Relaxed structures: Fm-3m CdF2(110) on I-42d CuInS2(110)

2 cells of CdF2(110) on 1 of CuInS2(110), with [1-12] along [1-11]; the film is strained by +3.2% and +2.2% in the plane and −2.7% along its normal. The learned potential PET-MAD placed the film on the substrate, for up to three pairs of terminations. DFT then relaxed up to 6 Å on each side of the interface, with the rest of the substrate held and the rest of the film rigid, and the same atoms of each slab alone.

The interface (20 Cd, 12 Cu, 40 F, 12 In and 24 S atoms), relaxed in r2SCAN+rVV10:
108
Lattice="6.7768 0 0 -2.3177 6.3681 0 0 0 53.76" pbc="T T F"
S 1.046 3.769 6.672
S 5.702 0.843 6.796
In 1.35 5.997 7.404
Cu -0.854 2.984 7.472
Cu 2.058 3.312 8.654
S 4.342 3.916 8.741
In 0.067 0.03 8.821
S 2.329 0.976 8.961
S 1.138 4.064 10.646
In 5.593 3.179 10.756
Cu 1.089 6.367 10.756
S 5.591 0.704 10.881
S 2.187 0.704 12.592
Cu 0 0 12.705
In 2.23 3.184 12.705
S 4.546 4.072 12.818
S 5.705 0.888 14.536
In 3.388 0 14.649
Cu -1.159 3.184 14.649
S 1.028 3.888 14.761
S 4.416 3.888 16.479
In 0 0 16.592
Cu 2.23 3.184 16.592
S 2.316 0.888 16.705
S 1.157 4.072 18.423
Cu 3.388 0 18.536
In -1.159 3.184 18.536
S 5.575 0.704 18.649
S 2.187 0.704 20.366
Cu 0 0 20.479
In 2.23 3.184 20.479
S 4.546 4.072 20.592
S 5.705 0.888 22.31
In 3.388 0 22.423
Cu -1.159 3.184 22.423
S 1.028 3.888 22.536
S 4.401 3.894 24.233
In -0.001 0.001 24.36
Cu 2.207 3.201 24.399
S 2.309 0.897 24.468
In -1.126 3.199 26.255
S 1.187 4.048 26.275
Cu 1.015 6.326 26.283
S 5.506 0.73 26.381
Cu -2.059 6.312 27.754
S 2.274 0.691 28.166
S 4.488 4.145 28.239
In 2.213 3.12 28.41
F 0.888 4.017 29.779
F 3.059 2.649 30.446
Cd 3.179 0.176 30.451
F 5.355 1.024 30.482
Cd 5.399 3.317 30.487
F -1.137 5.534 30.817
Cd 6.579 0.146 32.214
F -0.13 2.633 32.22
F 1.93 5.594 32.166
F 2.09 1.032 32.344
Cd 2.054 3.314 32.354
F 4.209 4.069 32.369
F 5.438 0.93 34.026
Cd 3.186 0.136 34.119
Cd 5.429 3.338 34.13
F -1.375 5.722 34.111
F 3.214 2.499 34.205
F 0.881 4.146 34.153
Cd 6.581 0.144 35.962
F 2.047 0.948 35.961
F -0.208 2.528 35.962
Cd 2.034 3.328 35.962
F 4.277 4.132 35.961
F 2.021 5.712 35.962
Cd 3.192 0.144 37.812
F 5.436 0.948 37.81
F 3.18 2.528 37.811
Cd 5.422 3.328 37.812
F 0.888 4.132 37.81
F -1.367 5.712 37.811
Cd 6.581 0.144 39.661
F 2.047 0.948 39.66
F -0.208 2.528 39.661
Cd 2.034 3.328 39.661
F 4.277 4.132 39.66
F 2.021 5.712 39.661
Cd 3.192 0.144 41.511
F 5.436 0.948 41.51
F 3.18 2.528 41.51
Cd 5.422 3.328 41.511
F 0.888 4.132 41.51
F -1.367 5.712 41.51
Cd 6.581 0.143 43.322
Cd 2.034 3.327 43.322
F 2.048 0.947 43.355
F -0.208 2.527 43.358
F 4.277 4.131 43.355
F 2.021 5.711 43.358
F 5.406 0.966 45.148
F 3.211 2.505 45.15
F 0.859 4.15 45.148
F -1.336 5.689 45.15
Cd 3.194 0.143 45.293
Cd 5.424 3.327 45.293
Cd 6.585 0.145 46.866
Cd 2.038 3.329 46.866
F 1.972 1.001 47.06
F -0.126 2.471 47.062
F 4.202 4.185 47.06
F 2.103 5.655 47.062

The strained slab of Fm-3m CdF2(110) alone (20 Cd and 40 F atoms), relaxed in r2SCAN+rVV10:
60
Lattice="6.7768 0 0 -2.3177 6.3681 0 0 0 30.24" pbc="T T F"
F 5.358 1.009 6.812
F 3.263 2.475 6.811
F 0.811 4.193 6.812
F -1.283 5.659 6.811
Cd 3.195 0.15 6.996
Cd 5.425 3.334 6.996
Cd 6.583 0.149 8.581
Cd 2.036 3.334 8.581
F 2.019 0.973 8.707
F -0.177 2.511 8.706
F 4.249 4.156 8.706
F 2.052 5.696 8.707
Cd 3.193 0.151 10.536
F 5.436 0.952 10.497
F 3.179 2.533 10.497
Cd 5.422 3.334 10.536
F 0.888 4.138 10.497
F -1.367 5.716 10.497
Cd 6.579 0.149 12.345
F 2.046 0.953 12.344
F -0.21 2.533 12.345
Cd 2.032 3.333 12.345
F 4.275 4.137 12.344
F 2.019 5.717 12.345
Cd 3.191 0.149 14.195
F 5.434 0.953 14.194
F 3.178 2.533 14.195
Cd 5.42 3.333 14.195
F 0.887 4.137 14.194
F -1.369 5.717 14.195
Cd 6.579 0.149 16.045
F 2.046 0.953 16.044
F -0.21 2.533 16.044
Cd 2.032 3.333 16.045
F 4.275 4.137 16.044
F 2.019 5.717 16.044
Cd 3.191 0.149 17.894
F 5.434 0.953 17.893
F 3.178 2.533 17.894
Cd 5.42 3.333 17.894
F 0.887 4.137 17.893
F -1.369 5.717 17.894
Cd 6.579 0.148 19.705
F 2.046 0.952 19.739
F -0.21 2.532 19.742
Cd 2.032 3.332 19.705
F 4.276 4.136 19.739
F 2.019 5.716 19.742
F 5.405 0.971 21.531
F 3.209 2.51 21.533
F 0.857 4.155 21.531
F -1.338 5.694 21.533
Cd 3.193 0.148 21.676
Cd 5.422 3.332 21.676
Cd 6.584 0.15 23.25
Cd 2.036 3.334 23.25
F 1.971 1.006 23.444
F -0.128 2.476 23.446
F 4.2 4.19 23.444
F 2.102 5.66 23.446
